Relaxed structures from a DFT study of a Si vacancy near the interface of SiO2 on Si(001) under 1.5% biaxial compression

They can include metastable forms and reference structures, such as a clean host or a free molecule. Learned potentials proposed many of the starting structures, and made any amorphous part.

A periodic cell (H12O138Si265), relaxed in HSE06:
415
Lattice="10.7253 10.7253 0 -10.7253 10.7253 0 0.5164 0.1638 30.357" pbc="T T T"
O -7.932 8.052 0.164
O 2.769 8.068 0.16
O -2.54 2.677 0.261
O -2.526 13.374 0.256
Si 1.623 6.983 0.618
Si -6.82 9.167 0.637
Si 3.887 9.177 0.633
Si -6.367 14.76 0.626
Si 4.373 14.769 0.627
Si 1.642 17.698 0.619
Si 1.272 1.285 0.722
Si 1.275 12.006 0.741
Si -1.427 3.74 0.838
Si -3.383 7.254 0.845
Si -1.714 8.964 0.824
Si -3.574 12.231 0.798
Si 7.148 12.248 0.797
Si -1.415 14.439 0.832
Si -3.388 17.972 0.795
Si -1.717 19.682 0.777
Si 2.778 5.314 1.856
Si 2.797 16.038 1.872
Si -2.513 5.429 2.047
Si -5.232 8.085 2.016
Si 0.106 8.075 2.035
Si 5.492 8.081 1.971
Si -7.915 10.765 1.973
Si 2.795 10.755 2.001
Si -2.515 16.148 1.995
Si 0.105 18.804 1.992
Si 8.193 10.678 2.138
Si -5.131 13.43 2.075
Si 5.6 13.446 2.091
Si 0.052 2.597 2.195
Si -2.543 10.681 2.184
Si 0.042 13.298 2.218
Si -6.572 6.645 3.322
Si 4.144 6.652 3.279
Si 1.478 4.028 3.367
Si -9.262 9.426 3.356
Si 1.455 9.426 3.408
Si 6.737 9.418 3.438
Si -6.558 12.084 3.374
Si 4.163 12.092 3.368
Si 1.483 14.742 3.357
Si -3.838 14.805 3.42
Si -1.144 17.408 3.402
Si -3.844 4.087 3.465
Si -1.138 6.681 3.46
Si -3.993 9.422 3.496
Si 9.498 11.99 3.549
Si -1.231 11.985 3.601
Si -7.922 8.032 4.698
Si 2.83 8.018 4.704
Si -5.267 16.088 4.726
Si -2.564 18.764 4.715
Si -2.548 2.684 4.834
Si 0.185 5.337 4.828
Si -5.253 5.378 4.8
Si -2.564 8.04 4.774
Si -10.543 10.702 4.82
Si 5.452 10.765 4.807
Si -7.906 13.419 4.755
Si -2.564 13.439 4.841
Si 2.817 13.418 4.758
Si 0.172 16.072 4.775
Si 0.161 10.685 4.895
Si -5.288 10.777 4.857
Si 4.139 9.374 6.131
Si -6.569 14.759 6.139
Si -3.92 17.418 6.073
Si 1.482 17.432 6.129
Si -1.206 20.099 6.094
Si -1.176 3.991 6.195
Si -3.899 6.712 6.17
Si 1.527 6.708 6.161
Si -6.633 9.372 6.154
Si -1.23 9.353 6.197
Si -9.238 12.076 6.161
Si -3.918 12.116 6.209
Si 1.496 12.088 6.185
Si 6.808 12.076 6.178
Si 4.141 14.746 6.164
Si -1.177 14.767 6.171
Si -2.547 5.345 7.524
Si 0.142 8.017 7.531
Si 5.53 8.042 7.487
Si -5.257 8.059 7.531
Si -2.561 10.741 7.545
Si 2.82 10.708 7.53
Si 8.191 10.695 7.486
Si 5.487 13.41 7.545
Si -2.569 16.133 7.482
Si 2.802 16.107 7.532
Si 0.086 18.76 7.482
Si 0.146 2.638 7.579
Si 2.862 5.373 7.557
Si -7.958 10.715 7.554
Si 0.132 13.418 7.554
Si -5.247 13.463 7.569
Si 7.119 9.118 8.837
Si -1.505 17.718 8.839
Si 1.502 4.008 8.902
Si -1.194 6.672 8.892
Si 4.223 6.734 8.926
Si -3.922 9.408 8.904
Si 1.467 9.376 8.902
Si 4.212 12 8.89
Si 9.492 12.002 8.93
Si -6.597 12.083 8.883
Si -1.22 12.079 8.929
Si 6.843 14.737 8.914
Si -3.865 14.812 8.914
Si 1.409 14.822 8.908
Si 4.141 17.439 8.923
Si 1.389 20.082 8.901
Si -2.563 8.025 10.217
Si 5.639 10.593 10.213
Si 2.826 13.411 10.246
Si -0.042 16.245 10.216
Si 0.149 5.329 10.263
Si 2.827 8.056 10.282
Si 0.131 10.718 10.277
Si -5.267 10.773 10.265
Si -7.896 13.406 10.295
Si -2.563 13.44 10.302
Si 8.162 13.376 10.3
Si 5.503 16.086 10.276
Si -5.01 16.292 10.323
Si 2.763 18.779 10.283
Si -0.082 21.226 10.323
Si -1.192 4.004 11.646
Si -3.872 6.704 11.634
Si 1.496 6.662 11.631
Si -6.616 9.439 11.623
Si -1.248 9.356 11.595
Si 4.184 9.427 11.622
Si -9.321 11.968 11.599
Si 1.5 12.07 11.617
Si 4.166 14.735 11.643
Si -6.456 14.83 11.628
Si -1.211 14.809 11.648
Si 1.42 17.399 11.635
Si 9.114 8.983 11.659
Si 6.781 12.041 11.66
Si -3.956 12.116 11.665
Si -3.53 17.765 11.703
Si 0.069 7.965 12.937
Si -5.239 8.094 12.928
Si -2.636 10.679 12.934
Si 0.157 2.632 12.976
Si -2.53 5.356 13.02
Si 2.893 5.363 13.017
Si 5.546 8.117 12.978
Si 8.05 10.608 12.983
Si 2.837 10.765 13.033
Si 0.166 13.424 12.958
Si 2.837 16.081 13.005
Si 0.005 18.656 12.999
Si -7.947 10.751 13.05
Si 5.466 13.426 13.093
Si -5.25 13.479 13.115
Si -2.509 16.142 13.078
Si 1.43 9.302 14.221
Si -1.265 12.036 14.186
Si 9.453 11.974 14.201
Si 1.382 20.019 14.245
Si 1.553 3.963 14.339
Si 4.255 6.772 14.344
Si 4.208 17.501 14.324
Si -1.219 6.688 14.436
Si -3.951 9.375 14.385
Si 1.529 14.712 14.376
Si 6.857 14.805 14.444
Si 6.736 9.401 14.5
Si -6.614 12.109 14.489
Si 4.127 12.101 14.519
Si -3.869 14.851 14.474
Si -1.197 17.385 14.555
Si 0.013 10.597 15.508
Si 2.791 8.064 15.633
Si 10.723 10.577 15.559
Si 8.222 13.327 15.649
Si 2.757 18.773 15.642
Si 0.211 5.305 15.68
Si -2.483 13.369 15.655
Si -5.029 5.67 15.779
Si 5.703 5.683 15.833
Si -2.602 8.053 15.788
Si 8.119 8.054 15.846
Si -5.253 10.731 15.805
Si 0.221 16.011 15.787
Si 2.992 2.907 15.906
Si 5.442 10.752 15.906
Si 2.989 13.637 15.908
O -9.666 11.59 16.282
O 1.076 11.581 16.27
Si -0.797 3.604 16.88
Si 4.163 4.544 17.023
Si 1.762 6.471 16.989
Si -6.818 9.494 17.043
Si -1.456 9.609 17.034
Si -0.79 14.299 16.954
Si 4.178 15.271 17.012
Si 3.876 9.486 17.104
Si 9.268 9.598 17.094
Si -3.598 11.87 17.055
Si 7.134 11.864 17.115
Si 1.78 17.193 17.051
Si 0.789 1.996 17.41
O 2.304 2.586 17.419
Si -3.926 7.02 17.437
Si 0.809 12.69 17.421
O 2.317 13.298 17.423
Si 6.794 7.029 17.487
O 2.965 5.529 17.558
O 8.218 10.743 17.615
O -2.509 10.754 17.556
O 3.009 16.266 17.588
H -7.735 10.434 17.738
H 2.927 10.384 17.81
H -1.23 4.022 18.221
O 1.082 7.139 18.301
O -5.805 14.684 18.334
H -1.211 14.673 18.312
O 4.961 14.673 18.3
O -0.882 8.885 18.386
O -4.099 12.68 18.377
O 6.669 12.679 18.443
O 1.105 17.852 18.372
O -0.871 19.594 18.436
Si -5.476 8.405 18.574
Si 5.241 8.407 18.615
O 0.245 1.25 18.736
O 0.292 11.923 18.745
O -3.256 4.382 19.144
O -1.274 6.339 19.131
Si -0.232 7.583 19.102
Si -4.526 14.066 19.082
Si 6.217 14.079 19.098
O -3.273 15.096 19.131
O -1.273 17.038 19.146
Si -0.231 18.283 19.147
Si -2.843 5.946 19.335
Si -2.848 16.654 19.35
O -4.872 9.679 19.439
O 5.845 9.689 19.469
O -6.085 7.39 19.722
O 4.644 7.392 19.767
Si -0.02 1.248 20.324
Si 0 11.963 20.328
O 0.227 8.01 20.588
O -4.986 13.786 20.586
O 5.718 13.832 20.595
O 0.197 18.706 20.644
O -1.58 11.89 20.719
O 9.131 11.912 20.736
O 0.605 2.606 20.888
O -3.093 6.265 20.923
Si -5.208 10.244 20.925
Si 5.501 10.269 20.946
O -10.051 10.627 20.903
O 0.703 10.641 20.947
O 0.596 13.344 20.872
O -3.098 16.968 20.937
O -6.213 11.502 20.967
O 4.502 11.532 20.966
O 3.172 2.982 21.273
Si -6.27 7.523 21.331
O 3.156 13.731 21.279
Si 4.457 7.544 21.374
Si -6.112 13.04 21.459
Si 4.6 13.07 21.462
Si 0.065 9.286 21.56
O -3.838 10.734 21.595
O 6.868 10.764 21.62
Si 0.039 20.02 21.566
O -5.919 9.047 21.749
O 2.942 17.86 21.719
Si 1.692 3.294 21.845
O 1.452 4.906 21.771
O 2.949 7.135 21.756
O 4.782 9.079 21.774
O -1.527 9.506 21.776
O 9.172 9.521 21.777
Si -2.276 10.936 21.838
Si 1.671 14.036 21.841
O 1.428 15.647 21.771
Si 8.434 10.956 21.852
O -5.303 6.543 22.162
O 5.441 6.588 22.212
Si -3.795 6.02 22.368
Si -3.787 16.75 22.391
Si 2.244 16.735 22.637
Si 2.258 5.989 22.652
O -3.803 4.468 22.838
O -3.821 15.196 22.849
O 0.785 9.039 22.969
O -5.593 13.187 22.986
O 5.12 13.209 22.989
O 0.759 19.817 22.981
O 1.444 2.679 23.314
O -2.077 11.561 23.308
O 8.643 11.569 23.324
O 1.416 13.417 23.307
O 3.406 5.149 23.418
O 3.385 15.898 23.416
O -3.11 6.865 23.57
O -3.068 17.581 23.581
O 1.338 6.639 23.798
Si -4.595 14.152 23.821
Si 6.131 14.167 23.817
O 1.331 17.408 23.774
H 1.88 3.058 24.081
H 1.863 13.785 24.072
Si 0.656 8.037 24.219
Si 0.66 18.801 24.224
O -0.873 7.733 24.542
O -0.86 18.492 24.588
Si -2.732 11.86 24.744
O -3.574 13.229 24.65
O 7.135 13.234 24.657
Si 7.982 11.868 24.758
Si 3.865 5.007 24.948
Si -2.283 7.11 24.937
O -5.436 14.99 24.921
O 5.294 15.026 24.903
Si 3.857 15.744 24.94
Si -2.265 17.843 24.959
O -3.685 10.622 25.2
O 7.036 10.626 25.217
O 1.347 8.703 25.492
O 1.379 19.46 25.484
O 2.715 4.084 25.623
O 3.988 6.446 25.645
O 2.723 14.794 25.609
O -2.103 5.707 25.74
O 3.964 17.176 25.656
O -1.525 12.076 25.791
O 9.189 12.086 25.803
O -2.076 16.44 25.76
O -2.968 8.181 25.937
O 7.747 8.179 25.951
O -5.457 8.738 26.059
O 5.262 8.742 26.074
Si -3.984 9.401 26.222
Si 6.736 9.403 26.236
H -7.867 10.576 26.354
H 2.824 10.55 26.355
O 0.732 2.617 26.488
O 0.743 13.321 26.483
Si -6.321 7.549 26.755
Si 4.404 7.542 26.755
Si -8.629 9.395 26.765
Si 2.071 9.364 26.769
Si -0.765 2.18 26.949
Si 2.012 3.48 26.942
Si -0.756 12.889 26.942
Si 2.016 14.198 26.929
Si -1.893 5.137 27.24
O -1.569 3.55 27.259
O -1.555 14.264 27.257
Si -1.887 15.85 27.254
O 3.08 8.23 27.368
O -7.633 8.256 27.374
O -3.856 9.995 27.729
O 6.859 9.994 27.746
O -7.654 13.239 27.677
O 3.075 13.25 27.685
O -5.525 14.813 27.739
O 5.21 14.826 27.735
O 1.638 4.694 27.929
O -0.666 5.957 27.934
O -5.473 6.767 27.894
O 5.25 6.756 27.895
O 0.97 9.787 27.871
O 1.63 15.423 27.897
O 0.993 20.553 27.861
O -0.679 16.667 27.982
O -3.237 5.377 28.09
O -5.377 12.124 28.071
O 5.352 12.137 28.05
O -3.245 16.074 28.086
O -0.626 11.89 28.211
O 10.1 11.91 28.22
Si -6.209 13.472 28.348
Si 4.525 13.486 28.344
Si -4.811 16.106 28.424
Si 5.921 16.121 28.424
Si -4.62 10.904 28.825
Si 6.091 10.92 28.825
Si 0.566 5.458 28.863
Si 0.075 10.611 28.925
Si 10.8 10.621 28.917
Si 0.578 16.159 28.871
O 1.336 6.646 29.631
O -0.995 9.6 29.604
O 9.726 9.589 29.556
O -5.677 9.983 29.631
O 5.016 10.019 29.632
O 1.364 17.339 29.635
H -3.146 17.898 29.719
H -3.137 7.171 29.77
O -0.033 4.414 29.926
O -3.582 11.57 29.853
O 7.123 11.597 29.853
O -6.354 13.761 29.934
O 4.393 13.767 29.932
O 0.013 15.09 29.931
O -5.024 15.993 30.034
O 5.708 16.005 30.034
H 2.316 2.417 30.119
O -9.796 11.094 30.199
O 0.961 11.105 30.176
H 2.346 13.163 30.179

A periodic cell (H12O138Si265, charge -1, net moment 1 μB), relaxed in HSE06:
415
Lattice="10.7253 10.7253 0 -10.7253 10.7253 0 0.5164 0.1638 30.357" pbc="T T T"
O -7.935 8.068 0.173
O 2.789 8.07 0.169
O -2.525 2.675 0.269
O -2.525 13.398 0.267
Si 1.645 6.987 0.637
Si 3.902 9.182 0.649
Si -6.344 14.78 0.64
Si 4.377 14.771 0.637
Si 1.643 17.71 0.632
Si 1.287 1.298 0.734
Si -6.822 9.182 0.651
Si -3.366 7.277 0.836
Si -1.698 8.992 0.833
Si 1.284 12.027 0.75
Si 7.158 12.248 0.808
Si -3.568 12.255 0.821
Si -3.374 17.986 0.821
Si -1.702 19.694 0.802
Si -1.413 3.737 0.85
Si -1.414 14.46 0.852
Si 2.809 5.328 1.886
Si 2.8 16.046 1.878
Si -2.501 5.444 2.033
Si -5.218 8.1 2.007
Si 0.119 8.087 2.034
Si 5.508 8.094 1.999
Si -7.915 10.775 1.998
Si 2.804 10.767 2.003
Si -2.503 16.167 2.031
Si 0.114 18.813 2.021
Si 5.608 13.449 2.096
Si -5.113 13.463 2.107
Si 0.059 2.59 2.217
Si -2.527 10.71 2.198
Si 8.2 10.685 2.164
Si 0.047 13.313 2.228
Si -6.555 6.659 3.311
Si 4.178 6.665 3.326
Si 1.494 4.033 3.373
Si -9.262 9.438 3.391
Si 1.462 9.438 3.407
Si -6.546 12.103 3.384
Si 4.173 12.096 3.379
Si 1.483 14.756 3.373
Si -1.134 17.425 3.443
Si -3.829 4.101 3.452
Si -1.13 6.693 3.452
Si -3.979 9.436 3.489
Si 6.752 9.425 3.474
Si -3.827 14.842 3.469
Si -1.232 12.027 3.629
Si 9.509 11.985 3.582
Si -7.891 8.041 4.697
Si 2.834 8.038 4.715
Si -2.544 2.702 4.832
Si -5.239 5.388 4.786
Si 0.191 5.35 4.818
Si -2.556 8.048 4.768
Si 5.456 10.774 4.832
Si -7.889 13.436 4.769
Si 2.823 13.425 4.76
Si -5.217 16.138 4.813
Si 0.185 16.087 4.811
Si -2.548 18.782 4.768
Si -10.552 10.69 4.882
Si 0.159 10.693 4.887
Si -5.259 10.797 4.851
Si -2.537 13.499 4.897
Si -6.597 9.387 6.142
Si 1.526 17.446 6.133
Si -1.165 4.006 6.185
Si -3.888 6.717 6.163
Si 1.528 6.718 6.158
Si -1.228 9.361 6.194
Si 4.133 9.386 6.155
Si -9.218 12.089 6.171
Si -3.899 12.136 6.213
Si 1.484 12.096 6.173
Si 6.822 12.094 6.184
Si -6.552 14.777 6.161
Si 4.161 14.755 6.151
Si -3.863 17.473 6.198
Si -1.202 20.077 6.19
Si -1.182 14.853 6.266
Si -2.543 5.347 7.518
Si 0.138 8.02 7.528
Si -5.242 8.063 7.526
Si -7.897 10.743 7.54
Si -2.554 10.749 7.545
Si 2.793 10.722 7.531
Si 8.182 10.732 7.531
Si 5.487 13.421 7.544
Si 2.832 16.101 7.531
Si 0.17 18.743 7.529
Si 0.154 2.66 7.57
Si 2.858 5.39 7.561
Si 5.516 8.092 7.56
Si 0.136 13.422 7.558
Si -5.205 13.494 7.579
Si -2.479 16.274 7.678
Si 1.507 4.018 8.9
Si -1.194 6.672 8.889
Si 4.204 6.736 8.947
Si -3.913 9.412 8.902
Si 1.452 9.379 8.904
Si 6.864 9.424 8.937
Si 9.532 12.02 8.932
Si -6.557 12.109 8.883
Si -1.218 12.085 8.934
Si 4.135 12.068 8.878
Si 6.853 14.735 8.911
Si -3.839 14.844 8.943
Si 1.474 14.766 8.901
Si 4.162 17.438 8.92
Si 1.465 20.124 8.884
Si -1.188 17.723 9.126
Si -2.561 8.024 10.216
Si 0.139 5.323 10.263
Si 2.799 8.057 10.291
Si 0.121 10.716 10.284
Si -5.256 10.772 10.267
Si 5.463 10.751 10.266
Si -7.896 13.399 10.285
Si -2.555 13.441 10.316
Si 2.815 13.411 10.267
Si 8.163 13.364 10.294
Si 0.127 16.113 10.254
Si 5.515 16.08 10.273
Si -5.071 16.246 10.344
Si 2.786 18.774 10.278
Si -0.047 21.213 10.291
Si -1.696 19.418 11.194
Si -9.313 11.956 11.548
Si -1.197 3.987 11.641
Si -3.865 6.699 11.632
Si 1.476 6.654 11.637
Si -6.604 9.43 11.622
Si -1.255 9.351 11.603
Si 1.485 12.06 11.631
Si 4.187 14.72 11.641
Si -6.494 14.801 11.631
Si 7.086 6.966 11.672
Si 4.13 9.427 11.652
Si 6.785 12.04 11.677
Si -3.953 12.113 11.67
Si -1.195 14.789 11.668
Si 1.494 17.36 11.654
Si 8.076 10.409 12.748
Si -0.083 18.618 12.827
Si 0.146 2.582 12.943
Si 0.052 7.954 12.947
Si -5.231 8.083 12.929
Si -2.642 10.672 12.942
Si -2.533 5.342 13.014
Si 2.854 5.332 13.02
Si 5.487 8.063 12.965
Si -7.97 10.732 13.021
Si 0.155 13.399 12.985
Si 2.886 16.058 13.031
Si 2.797 10.752 13.064
Si 5.471 13.415 13.102
Si -5.275 13.454 13.114
Si -2.565 16.106 13.053
Si 9.414 11.84 14.041
Si 1.308 19.973 14.129
Si -1.276 12.015 14.211
Si 1.514 3.925 14.329
Si 4.2 6.749 14.348
Si 1.399 9.283 14.25
Si 4.233 17.485 14.338
Si -1.233 6.669 14.44
Si -3.955 9.365 14.391
Si 6.751 9.369 14.403
Si 1.539 14.695 14.375
Si 6.853 14.793 14.436
Si -6.638 12.076 14.476
Si 4.117 12.089 14.518
Si -3.885 14.811 14.474
Si -1.224 17.377 14.473
Si 10.686 10.531 15.485
Si -0.007 10.579 15.538
Si 8.222 13.231 15.515
Si 2.707 18.761 15.566
Si 0.185 5.272 15.682
Si 2.756 8.033 15.653
Si -2.508 13.34 15.674
Si 0.196 16.013 15.733
Si -5.014 5.652 15.8
Si 5.674 5.656 15.817
Si -2.607 8.04 15.793
Si 8.099 8.03 15.793
Si -5.274 10.712 15.805
Si 5.458 10.709 15.841
Si 2.968 2.877 15.887
Si 2.99 13.624 15.918
O 1.01 0.826 16.221
O 1.064 11.57 16.282
Si -0.845 3.53 16.801
Si -0.801 14.305 16.928
Si 4.141 4.511 17.011
Si 1.737 6.434 17.003
Si -6.869 9.464 16.997
Si 9.241 9.574 17.043
Si 7.129 11.843 17.043
Si 4.168 15.269 17.016
Si 1.754 17.19 17.002
Si 3.891 9.468 17.074
Si -1.47 9.586 17.058
Si -3.617 11.837 17.074
Si 0.753 1.948 17.361
O 2.269 2.531 17.388
Si -3.934 7.018 17.449
Si 0.795 12.696 17.414
O 2.307 13.292 17.432
Si 6.782 7.011 17.452
O 2.942 5.486 17.562
O -2.541 10.712 17.587
O 8.207 10.731 17.581
O 2.988 16.275 17.552
H -7.77 10.407 17.71
H 2.967 10.399 17.773
H -1.388 3.911 18.114
O 1.071 7.099 18.326
O 6.662 12.709 18.342
O -5.824 14.645 18.321
H -1.2 14.692 18.289
O 4.925 14.695 18.335
O 1.086 17.85 18.329
O -0.897 8.853 18.407
O -4.114 12.648 18.399
O -0.897 19.58 18.396
Si -5.523 8.39 18.545
Si 5.244 8.392 18.598
O 0.223 1.218 18.704
O 0.263 11.941 18.741
O -1.28 6.3 19.141
Si -0.245 7.549 19.117
Si -4.54 14.048 19.074
Si 6.203 14.067 19.072
O -3.288 15.08 19.112
O -1.285 17.027 19.126
Si -0.248 18.277 19.106
O -3.282 4.382 19.167
Si -2.857 5.941 19.345
Si -2.86 16.641 19.321
O -4.94 9.68 19.406
O 5.843 9.671 19.465
O -6.121 7.381 19.707
O 4.645 7.376 19.754
Si -0.026 1.233 20.293
Si -0.013 11.954 20.324
O 0.207 7.981 20.607
O 5.734 13.747 20.567
O -4.995 13.792 20.587
O 0.187 18.701 20.604
O -1.59 11.884 20.723
O 9.13 11.906 20.727
O 0.61 2.592 20.85
O -3.093 6.277 20.936
Si -5.236 10.237 20.901
Si 5.501 10.241 20.944
O -10.055 10.617 20.883
O 0.689 10.619 20.921
O 0.597 13.318 20.893
O -3.104 16.951 20.915
O -6.226 11.504 20.974
O 4.479 11.488 20.986
O 3.167 2.984 21.285
Si -6.294 7.517 21.315
O 3.165 13.717 21.262
Si 4.461 7.516 21.36
Si 4.6 13.033 21.45
Si -6.116 13.042 21.461
Si 0.034 20.006 21.535
Si 0.054 9.275 21.556
O -3.85 10.705 21.557
O 6.865 10.758 21.61
O 2.948 7.119 21.743
O -5.942 9.04 21.733
O 2.923 17.849 21.718
Si 1.675 3.284 21.827
O 1.437 4.897 21.76
O 4.804 9.042 21.779
O -1.536 9.501 21.785
O 9.169 9.511 21.759
Si -2.295 10.925 21.83
Si 8.433 10.946 21.839
Si 1.685 14.013 21.843
O 1.429 15.622 21.782
O -5.322 6.538 22.144
O 5.435 6.547 22.198
Si -3.815 6.023 22.368
Si -3.783 16.733 22.372
Si 2.244 5.98 22.639
Si 2.237 16.722 22.64
O -3.822 4.464 22.819
O -3.801 15.182 22.846
O 0.784 9.048 22.967
O -5.59 13.187 22.988
O 5.117 13.195 22.978
O 0.757 19.794 22.95
O 1.407 2.669 23.294
O -2.12 11.558 23.299
O 8.647 11.55 23.316
O 1.456 13.391 23.313
O 3.385 5.143 23.418
O 3.384 15.895 23.421
O -3.159 6.854 23.598
O -3.065 17.575 23.56
O 1.319 6.638 23.778
Si -4.592 14.154 23.82
Si 6.125 14.157 23.801
O 1.319 17.394 23.777
H 1.846 3.041 24.062
H 1.891 13.778 24.076
Si 0.636 8.033 24.204
Si 0.656 18.798 24.207
O -0.901 7.735 24.495
O 7.144 13.233 24.634
O -0.866 18.503 24.579
Si -2.738 11.866 24.749
Si 7.99 11.868 24.747
O -3.584 13.233 24.668
Si 3.862 5.012 24.943
Si -2.297 7.113 24.941
O -5.433 15.008 24.907
O 5.292 15.008 24.898
Si 3.865 15.744 24.942
Si -2.27 17.845 24.942
O -3.68 10.63 25.228
O 7.04 10.635 25.22
O 1.307 8.674 25.501
O 1.382 19.469 25.459
O 2.726 4.081 25.63
O 3.984 6.455 25.636
O 2.727 14.812 25.626
O 3.994 17.18 25.647
O -2.085 5.72 25.753
O -1.51 12.092 25.77
O 9.198 12.1 25.791
O -2.074 16.448 25.75
O 7.734 8.179 25.931
O -2.96 8.189 25.954
O -5.449 8.747 26.085
O 5.256 8.755 26.074
Si -3.976 9.409 26.249
Si 6.734 9.408 26.235
H 2.801 10.537 26.306
H -7.867 10.571 26.356
O 0.743 2.617 26.494
O 0.748 13.338 26.491
Si 4.4 7.549 26.75
Si -6.317 7.549 26.76
Si -8.636 9.389 26.755
Si 2.053 9.359 26.754
Si -0.758 2.183 26.946
Si 2.022 3.483 26.95
Si -0.754 12.903 26.935
Si 2.023 14.209 26.945
O -1.558 14.275 27.247
Si -1.883 15.863 27.247
O -1.559 3.556 27.26
Si -1.882 5.144 27.253
O 3.071 8.235 27.357
O 3.081 18.968 27.36
O 6.867 9.993 27.746
O -7.645 13.25 27.696
O 3.084 13.253 27.689
O -5.517 14.825 27.741
O 5.221 14.824 27.74
O -3.848 10.003 27.756
O 0.98 20.543 27.846
O 1.643 4.703 27.927
O -5.478 6.765 27.903
O 5.248 6.766 27.888
O 0.968 9.803 27.862
O 1.639 15.427 27.922
O -0.66 5.957 27.962
O -0.667 16.674 27.969
O -3.233 5.383 28.092
O -5.365 12.138 28.075
O 5.36 12.134 28.06
O -3.239 16.096 28.079
O -0.633 11.901 28.201
O 10.099 11.907 28.211
Si -6.196 13.486 28.361
Si 4.535 13.485 28.351
Si -4.805 16.121 28.425
Si 5.926 16.121 28.433
Si -4.618 10.92 28.845
Si 6.105 10.918 28.834
Si 0.58 5.453 28.881
Si 0.084 10.633 28.922
Si 10.813 10.628 28.916
Si 0.579 16.174 28.882
O -0.981 9.628 29.612
O 9.747 9.606 29.581
O -5.688 10.007 29.642
O 5.037 10.014 29.643
O 1.359 17.359 29.644
O 1.36 6.633 29.652
H -3.129 17.903 29.746
H -3.117 7.201 29.759
O -0.009 4.395 29.935
O -3.59 11.593 29.879
O 7.141 11.597 29.857
O -6.326 13.775 29.946
O 4.404 13.769 29.937
O -0.001 15.116 29.942
O -5.012 16.012 30.034
O 5.716 16.006 30.04
H 2.344 2.454 30.164
O -9.752 11.119 30.166
O 0.987 11.142 30.151
H 2.354 13.204 30.209
